Relaxed structures from a DFT study of Sn on C's site at the perfect 60° dislocation in C (Fd-3m)

They can include metastable forms and reference structures, such as a clean host or a free molecule. Learned potentials proposed many of the starting structures, and made any amorphous part.

The defect in the dipole's cell (C575Sn, charge -1, net moment 1 μB), relaxed in r2SCAN:
576
Lattice="12.0139 -12.4428 -0.6618 14.2418 12.4428 0.4701 0 0 10.0687" pbc="T T T"
C 15.633 -0.218 -0.079
C 16.987 0.353 -0.097
C 12.993 -10.641 0.028
C 14.514 -10.138 0.044
C 10.166 -2.404 0.027
C 14.454 -2.334 0.013
Sn 19.27 -2.017 -0.019
C 11.537 -1.849 -0.014
C 15.858 -1.776 0.003
C 10.17 -10.088 0.065
C 10.26 -8.555 0.101
C 14.613 -8.588 0.075
C 16.125 -8.096 0.105
C 11.713 -8.047 0.083
C 11.741 -6.506 0.09
C 16.137 -6.521 0.108
C 8.883 -6.013 0.149
C 13.188 -5.985 0.079
C 17.616 -5.999 0.145
C 8.867 -4.512 0.132
C 13.149 -4.431 0.06
C 17.598 -4.41 0.127
C 10.26 -3.952 0.079
C 14.583 -3.898 0.056
C 7.421 -2.126 0.141
C 7.451 -6.498 0.223
C 19.124 -4.019 0.183
C 7.204 -0.686 0.197
C 6.019 -4.051 0.328
C 4.589 -4.48 0.397
C 6.044 -2.594 0.36
C 21.18 -1.571 0.367
C 25.538 -0.255 0.44
C 21.303 -0.069 0.395
C 3.344 -1.871 0.525
C 22.765 0.356 0.45
C 3.582 -0.317 0.634
C 0.784 0.256 0.642
C 22.965 1.88 0.552
C 5.088 0.115 0.696
C 20.222 2.57 0.71
C 20.242 4.028 0.742
C 21.676 4.46 0.674
C 5.444 1.658 0.754
C 18.81 6.476 0.846
C 19.046 0.645 0.87
C 7.198 2.148 0.903
C 18.84 2.092 0.92
C 7.137 3.773 0.881
C 8.644 4.352 0.928
C 17.387 4.491 0.934
C 8.622 5.957 0.911
C 17.378 5.994 0.919
C 10.326 1.782 1.042
C 11.752 2.337 1.044
C 16.067 2.402 1.036
C 11.651 3.894 1.003
C 15.985 3.942 0.985
C 13.093 4.426 1.002
C 13.068 5.978 0.988
C 10.12 6.495 0.957
C 14.522 6.498 0.978
C 14.566 8.041 0.99
C 10.157 8.08 0.968
C 16.023 8.549 0.972
C 11.685 8.578 1.003
C 11.841 10.135 1.047
C 16.133 10.093 1.011
C 9.226 -0.34 1.143
C 10.576 0.224 1.128
C 14.687 1.849 1.072
C 13.334 10.636 1.058
C 13.685 -1.821 1.247
C 13.493 -0.258 1.175
C 17.803 -0.085 1.243
C 14.882 0.292 1.158
C 10.833 -10.621 1.302
C 12.314 -10.114 1.3
C 12.416 -8.568 1.33
C 13.898 -8.058 1.334
C 13.922 -6.502 1.34
C 10.989 -4.455 1.338
C 15.355 -4.409 1.332
C 12.401 -3.918 1.31
C 12.289 -2.361 1.264
C 16.673 -2.269 1.327
C 9.438 -1.922 1.282
C 9.563 -8.036 1.381
C 9.591 -6.518 1.392
C 18.387 -6.518 1.437
C 11.02 -5.994 1.356
C 15.394 -5.986 1.352
C 8.163 -4.056 1.418
C 16.822 -3.86 1.352
C 8.126 -2.588 1.359
C 6.731 -6.01 1.524
C 6.737 -4.535 1.535
C 19.878 -4.38 1.479
C 18.033 -1.589 1.483
C 21.447 -3.82 1.553
C 21.634 -2.222 1.625
C 20.546 0.521 1.601
C 3.899 -3.948 1.693
C 3.969 -2.43 1.742
C 5.369 -2.018 1.703
C 23.179 -1.771 1.667
C 23.382 -0.215 1.701
C 24.881 0.275 1.716
C 22.292 2.414 1.846
C 7.131 -0.627 1.897
C 5.666 -0.501 1.935
C 1.442 -0.274 1.892
C 2.956 0.224 1.915
C 20.86 1.994 1.88
C 22.364 3.93 1.895
C 3.184 1.766 1.963
C 4.773 2.236 2.01
C 4.848 3.809 2.039
C 6.378 4.306 2.108
C 19.526 4.503 2.057
C 19.528 5.982 2.067
C 8.033 1.681 2.225
C 18.161 2.48 2.239
C 9.419 3.85 2.22
C 18.112 3.995 2.18
C 10.888 4.404 2.244
C 15.255 4.448 2.244
C 10.86 5.975 2.231
C 15.236 5.985 2.229
C 7.879 6.468 2.163
C 12.339 6.494 2.247
C 16.668 6.506 2.193
C 16.706 8.022 2.207
C 8.335 0.149 2.301
C 12.526 1.821 2.328
C 16.809 1.915 2.314
C 9.514 2.283 2.259
C 13.931 2.361 2.313
C 13.836 3.913 2.269
C 12.384 8.05 2.26
C 13.872 8.561 2.264
C 14.001 10.111 2.302
C 15.478 10.619 2.298
C 11.332 -0.287 2.42
C 12.718 0.26 2.405
C 12.991 -10.64 2.546
C 10.166 -2.406 2.548
C 14.456 -2.333 2.533
C 11.535 -1.851 2.507
C 15.869 -1.785 2.534
C 15.68 -0.217 2.457
C 17.066 0.393 2.453
C 10.158 -10.098 2.578
C 14.512 -10.134 2.562
C 10.254 -8.559 2.617
C 14.614 -8.584 2.592
C 16.13 -8.089 2.622
C 11.711 -8.05 2.599
C 11.74 -6.507 2.607
C 16.142 -6.507 2.625
C 13.187 -5.986 2.595
C 13.148 -4.432 2.576
C 17.595 -4.367 2.641
C 10.26 -3.954 2.601
C 14.584 -3.899 2.572
C 7.384 -2.047 2.571
C 7.449 -6.504 2.743
C 8.882 -6.019 2.675
C 17.633 -5.978 2.664
C 8.868 -4.521 2.659
C 19.093 -3.788 2.681
C 18.964 -2.148 2.678
C 6.022 -4.032 2.84
C 20.88 -1.643 2.846
C 4.592 -4.471 2.911
C 6.042 -2.557 2.862
C 21.123 -0.118 2.886
C 3.353 -1.872 3.049
C 25.535 -0.256 2.959
C 22.701 0.326 2.952
C 22.937 1.865 3.064
C 3.61 -0.323 3.167
C 5.19 0.115 3.234
C 0.78 0.256 3.16
C 20.222 2.535 3.244
C 21.673 4.451 3.195
C 5.478 1.659 3.277
C 20.239 4.01 3.265
C 7.193 2.141 3.422
C 7.14 3.771 3.403
C 17.385 4.501 3.442
C 8.619 5.95 3.437
C 17.377 6 3.428
C 18.812 6.483 3.361
C 18.874 2.021 3.528
C 11.648 3.893 3.521
C 15.983 3.948 3.5
C 8.644 4.348 3.453
C 13.092 4.425 3.521
C 13.067 5.978 3.507
C 10.114 6.496 3.477
C 14.521 6.498 3.497
C 14.566 8.041 3.509
C 10.141 8.083 3.487
C 16.025 8.549 3.491
C 11.673 8.578 3.522
C 16.137 10.093 3.534
C 10.528 0.222 3.634
C 10.315 1.778 3.558
C 14.686 1.851 3.585
C 11.748 2.333 3.562
C 16.064 2.409 3.551
C 11.818 10.134 3.567
C 13.326 10.636 3.576
C 9.136 -0.362 3.652
C 13.493 -0.257 3.683
C 14.88 0.289 3.668
C 10.823 -10.625 3.817
C 12.31 -10.115 3.815
C 12.413 -8.569 3.847
C 15.348 -4.413 3.847
C 12.4 -3.92 3.826
C 12.286 -2.362 3.778
C 16.686 -2.291 3.824
C 9.417 -1.908 3.791
C 13.679 -1.824 3.759
C 17.894 -0.153 3.797
C 13.897 -8.059 3.851
C 9.565 -8.038 3.899
C 9.593 -6.523 3.91
C 13.921 -6.504 3.856
C 11.02 -5.996 3.873
C 15.393 -5.985 3.868
C 10.99 -4.457 3.854
C 8.144 -4.018 3.92
C 16.811 -3.862 3.867
C 8.089 -2.504 3.86
C 18.183 -1.696 3.877
C 18.386 -6.503 3.95
C 6.731 -6.004 4.037
C 6.733 -4.525 4.047
C 19.865 -4.306 3.983
C 21.416 -3.809 4.07
C 21.521 -2.235 4.12
C 3.907 -3.945 4.212
C 5.414 -2.01 4.229
C 23.132 -1.767 4.159
C 23.349 -0.224 4.205
C 24.867 0.273 4.224
C 20.611 0.484 4.178
C 19.129 0.596 4.2
C 3.992 -2.424 4.264
C 1.438 -0.273 4.403
C 2.947 0.224 4.423
C 20.899 1.997 4.405
C 22.306 2.416 4.368
C 22.369 3.93 4.413
C 5.764 -0.536 4.515
C 3.183 1.768 4.474
C 4.775 2.241 4.523
C 4.85 3.814 4.554
C 6.379 4.312 4.623
C 19.522 4.511 4.569
C 19.529 5.987 4.581
C 18.127 2.563 4.74
C 9.415 3.846 4.739
C 18.093 4.032 4.683
C 10.855 5.978 4.749
C 15.237 5.985 4.746
C 7.862 6.499 4.66
C 16.671 6.502 4.711
C 16.71 8.023 4.725
C 8.032 1.657 4.755
C 12.525 1.821 4.843
C 16.798 1.915 4.811
C 9.512 2.274 4.778
C 13.931 2.36 4.828
C 13.837 3.914 4.785
C 10.885 4.403 4.762
C 15.256 4.45 4.761
C 12.336 6.495 4.764
C 12.376 8.051 4.776
C 13.868 8.562 4.779
C 13.996 10.111 4.815
C 15.474 10.62 4.812
C 11.329 -0.288 4.928
C 8.387 0.105 4.89
C 12.718 0.26 4.911
C 17 0.339 4.946
C 14.449 -2.339 5.032
C 11.531 -1.85 5.018
C 15.861 -1.79 5.028
C 15.639 -0.225 4.953
C 12.992 -10.641 5.061
C 10.158 -10.1 5.099
C 14.515 -10.136 5.078
C 10.253 -8.561 5.135
C 14.615 -8.585 5.108
C 11.71 -8.051 5.116
C 16.129 -8.089 5.139
C 11.738 -6.509 5.124
C 16.141 -6.507 5.141
C 13.185 -5.988 5.112
C 13.144 -4.434 5.091
C 10.258 -3.953 5.113
C 14.575 -3.902 5.084
C 10.163 -2.404 5.06
C 8.881 -6.014 5.183
C 17.631 -5.974 5.179
C 8.866 -4.513 5.165
C 17.588 -4.366 5.155
C 19.094 -3.774 5.201
C 18.974 -2.168 5.165
C 7.421 -2.126 5.176
C 7.204 -0.687 5.231
C 7.45 -6.499 5.258
C 4.59 -4.48 5.431
C 6.02 -4.051 5.362
C 6.044 -2.594 5.395
C 20.874 -1.649 5.389
C 21.199 -0.123 5.426
C 25.53 -0.257 5.471
C 22.715 0.315 5.483
C 3.345 -1.871 5.559
C 22.941 1.861 5.585
C 3.584 -0.317 5.668
C 5.089 0.115 5.73
C 0.782 0.256 5.674
C 20.22 2.566 5.747
C 21.674 4.458 5.709
C 5.445 1.658 5.789
C 20.241 4.025 5.777
C 19.045 0.647 5.907
C 7.197 2.148 5.937
C 7.136 3.775 5.916
C 8.61 5.973 5.946
C 18.81 6.477 5.881
C 18.836 2.093 5.96
C 11.65 3.894 6.037
C 15.984 3.945 6.016
C 8.64 4.356 5.964
C 13.092 4.426 6.036
C 17.386 4.493 5.969
C 13.067 5.978 6.022
C 17.377 5.995 5.954
C 10.108 6.505 5.993
C 14.521 6.498 6.012
C 14.565 8.041 6.024
C 10.129 8.093 6.006
C 16.024 8.549 6.005
C 11.664 8.582 6.034
C 16.135 10.093 6.045
C 10.325 1.78 6.076
C 14.685 1.849 6.102
C 11.751 2.336 6.078
C 16.065 2.405 6.063
C 11.799 10.136 6.069
C 13.319 10.637 6.081
C 9.225 -0.341 6.178
C 13.488 -0.258 6.203
C 17.818 -0.113 6.218
C 10.575 0.223 6.162
C 14.878 0.29 6.186
C 10.83 -10.624 6.333
C 12.312 -10.115 6.331
C 12.398 -3.92 6.342
C 12.282 -2.362 6.291
C 16.644 -2.285 6.298
C 9.437 -1.922 6.317
C 13.674 -1.823 6.269
C 18.102 -1.698 6.302
C 12.414 -8.569 6.363
C 13.896 -8.059 6.367
C 9.561 -8.037 6.415
C 9.59 -6.519 6.426
C 13.919 -6.505 6.372
C 11.019 -5.995 6.39
C 15.389 -5.987 6.384
C 10.987 -4.456 6.371
C 15.34 -4.415 6.36
C 16.792 -3.864 6.372
C 8.126 -2.589 6.394
C 18.383 -6.504 6.466
C 19.853 -4.296 6.504
C 8.163 -4.056 6.452
C 6.731 -6.011 6.558
C 6.737 -4.535 6.569
C 21.416 -3.799 6.601
C 20.525 0.506 6.647
C 3.899 -3.948 6.727
C 21.549 -2.224 6.661
C 5.369 -2.018 6.737
C 23.148 -1.769 6.668
C 23.369 -0.221 6.725
C 24.875 0.272 6.742
C 3.97 -2.431 6.776
C 7.131 -0.628 6.932
C 1.442 -0.274 6.923
C 2.956 0.224 6.947
C 20.858 1.985 6.916
C 22.288 2.409 6.88
C 22.362 3.928 6.928
C 5.666 -0.501 6.97
C 3.185 1.766 6.996
C 4.774 2.237 7.043
C 4.849 3.812 7.072
C 6.377 4.31 7.139
C 19.526 4.502 7.091
C 19.528 5.981 7.101
C 18.111 3.996 7.214
C 7.858 6.503 7.175
C 16.668 6.506 7.228
C 16.706 8.022 7.241
C 8.335 0.148 7.336
C 8.032 1.68 7.259
C 16.808 1.911 7.323
C 9.514 2.282 7.291
C 13.931 2.36 7.345
C 18.159 2.481 7.269
C 9.418 3.849 7.25
C 13.836 3.913 7.302
C 10.887 4.405 7.276
C 15.255 4.447 7.277
C 10.857 5.978 7.262
C 15.236 5.984 7.262
C 12.338 6.496 7.277
C 12.38 8.051 7.288
C 13.87 8.562 7.292
C 13.998 10.111 7.325
C 15.478 10.619 7.326
C 12.717 0.26 7.437
C 17.059 0.392 7.446
C 12.525 1.821 7.361
C 14.437 -2.333 7.542
C 11.536 -1.851 7.54
C 15.835 -1.785 7.532
C 11.332 -0.287 7.453
C 15.666 -0.215 7.473
C 12.992 -10.64 7.578
C 10.164 -10.092 7.611
C 14.511 -10.135 7.595
C 14.613 -8.586 7.625
C 11.711 -8.048 7.633
C 11.74 -6.507 7.641
C 13.186 -5.987 7.629
C 13.145 -4.433 7.609
C 10.26 -3.955 7.636
C 14.576 -3.9 7.601
C 10.167 -2.406 7.582
C 18.725 -2.189 7.561
C 7.384 -2.047 7.606
C 10.257 -8.557 7.651
C 16.125 -8.092 7.655
C 16.136 -6.513 7.658
C 8.883 -6.019 7.709
C 17.619 -5.984 7.694
C 8.869 -4.521 7.693
C 17.571 -4.382 7.666
C 19.031 -3.773 7.691
C 7.449 -6.505 7.777
C 4.591 -4.471 7.945
C 6.022 -4.032 7.874
C 6.042 -2.557 7.897
C 21.178 -0.116 7.937
C 21.043 -1.608 7.954
C 25.539 -0.256 7.985
C 22.723 0.344 7.985
C 3.352 -1.872 8.082
C 22.951 1.872 8.096
C 3.609 -0.323 8.201
C 0.781 0.256 8.19
C 21.673 4.45 8.228
C 5.189 0.115 8.267
C 5.477 1.659 8.311
C 20.222 2.533 8.277
C 20.239 4.008 8.299
C 7.139 3.772 8.433
C 18.812 6.483 8.395
C 7.193 2.141 8.454
C 15.984 3.944 8.531
C 8.644 4.349 8.474
C 17.385 4.5 8.476
C 8.62 5.95 8.452
C 13.067 5.978 8.539
C 17.377 6 8.462
C 10.116 6.497 8.506
C 14.521 6.498 8.529
C 14.566 8.041 8.54
C 10.146 8.086 8.519
C 16.024 8.549 8.523
C 11.679 8.579 8.547
C 10.315 1.778 8.591
C 14.685 1.85 8.617
C 18.874 2.018 8.559
C 11.748 2.333 8.595
C 16.065 2.403 8.578
C 11.649 3.892 8.554
C 13.092 4.424 8.553
C 11.834 10.134 8.577
C 16.136 10.093 8.566
C 13.332 10.636 8.593
C 17.922 -1.611 8.654
C 9.137 -0.362 8.686
C 13.492 -0.256 8.715
C 17.823 -0.117 8.748
C 10.529 0.222 8.668
C 14.877 0.292 8.697
C 10.833 -10.62 8.85
C 12.314 -10.114 8.849
C 12.29 -2.361 8.813
C 16.6 -2.27 8.818
C 9.419 -1.908 8.825
C 13.683 -1.82 8.791
C 12.415 -8.568 8.881
C 13.897 -8.06 8.885
C 9.568 -8.034 8.933
C 9.594 -6.521 8.944
C 13.92 -6.504 8.891
C 11.022 -5.995 8.908
C 15.389 -5.989 8.903
C 10.991 -4.456 8.889
C 15.346 -4.415 8.883
C 12.402 -3.919 8.862
C 16.8 -3.864 8.895
C 8.09 -2.504 8.895
C 18.383 -6.515 8.977
C 19.875 -4.376 9.005
C 8.145 -4.018 8.955
C 6.732 -6.005 9.071
C 6.733 -4.526 9.081
C 21.468 -3.81 9.109
C 3.906 -3.945 9.246
C 21.722 -2.197 9.152
C 23.216 -1.772 9.19
C 23.391 -0.21 9.236
C 20.644 0.492 9.212
C 19.129 0.575 9.212
C 3.99 -2.424 9.298
C 5.413 -2.01 9.263
C 24.883 0.277 9.256
C 1.438 -0.273 9.436
C 20.904 2.003 9.439
C 22.315 2.422 9.401
C 22.372 3.934 9.447
C 5.763 -0.536 9.549
C 2.946 0.224 9.456
C 3.182 1.766 9.508
C 4.774 2.239 9.557
C 4.847 3.81 9.587
C 19.522 4.511 9.603
C 19.528 5.987 9.615
C 18.093 4.03 9.716
C 6.377 4.308 9.654
C 7.878 6.471 9.666
C 16.671 6.502 9.745
C 8.032 1.658 9.788
C 16.796 1.915 9.847
C 9.512 2.275 9.81
C 18.127 2.558 9.772
C 9.417 3.846 9.769
C 13.837 3.913 9.82
C 10.887 4.402 9.794
C 15.257 4.446 9.795
C 10.859 5.974 9.779
C 15.237 5.984 9.78
C 12.339 6.494 9.795
C 16.709 8.023 9.759
C 12.384 8.05 9.806
C 13.871 8.561 9.811
C 13.997 10.111 9.846
C 15.474 10.62 9.844
C 8.388 0.106 9.924
C 12.72 0.261 9.947
C 12.527 1.821 9.878
C 13.933 2.36 9.863
C 11.332 -0.288 9.964
